Relaxed crystal structures

PbCdSe2 (R-3m), relaxed in r2SCAN+rVV10:
{"group": "R-3m", "cell": {"a": 4.17, "c": 20.443}, "sites": [["Cd", "3a", 0, 0, 0], ["Pb", "3b", 0, 0, 0.5], ["Se", "6c", 0, 0, 0.2585]]}

BiCdSe (R-3m), relaxed in r2SCAN+rVV10:
{"group": "R-3m", "cell": {"a": 4.45, "c": 32.828}, "sites": [["Cd", "6c", 0, 0, 0.2012], ["Bi", "6c", 0, 0, 0.3086], ["Se", "6c", 0, 0, 0.114]]}

CdBi2Se (R-3m), relaxed in r2SCAN+rVV10:
{"group": "R-3m", "cell": {"a": 4.46, "c": 45.24}, "sites": [["Cd", "6c", 0, 0, 0.1415], ["Bi", "6c", 0, 0, 0.0644], ["Bi", "6c", 0, 0, 0.3618], ["Se", "6c", 0, 0, 0.2049]]}

CdSbSe (R-3m), relaxed in r2SCAN+rVV10:
{"group": "R-3m", "cell": {"a": 4.361, "c": 32.894}, "sites": [["Cd", "6c", 0, 0, 0.2002], ["Sb", "6c", 0, 0, 0.3105], ["Se", "6c", 0, 0, 0.1123]]}

CdBi2Se (P63/mmc), relaxed in r2SCAN+rVV10:
{"group": "P6_3/mmc", "cell": {"a": 4.462, "c": 16.046}, "sites": [["Cd", "2c", "1/3", "2/3", 0.25], ["Se", "2b", 0, 0, 0.25], ["Bi", "4f", "1/3", "2/3", 0.0499]]}

CdSb2Se (P63/mmc), relaxed in r2SCAN+rVV10:
{"group": "P6_3/mmc", "cell": {"a": 4.394, "c": 15.584}, "sites": [["Cd", "2c", "1/3", "2/3", 0.25], ["Se", "2b", 0, 0, 0.25], ["Sb", "4f", "1/3", "2/3", 0.0469]]}

Pd3Cd2Se2 (R-3m), relaxed in r2SCAN+rVV10:
{"group": "R-3m", "cell": {"a": 5.719, "c": 14.306}, "sites": [["Pd", "9d", 0.5, 0, 0.5], ["Cd", "3a", 0, 0, 0], ["Cd", "3b", 0, 0, 0.5], ["Se", "6c", 0, 0, 0.2906]]}

CdSb2Se (P63mc), relaxed in r2SCAN+rVV10:
{"group": "P6_3mc", "cell": {"a": 4.235, "c": 15.96}, "sites": [["Cd", "2b", "1/3", "2/3", 0], ["Sb", "2b", "1/3", "2/3", 0.1808], ["Sb", "2b", "1/3", "2/3", 0.7769], ["Se", "2a", 0, 0, 0.4404]]}
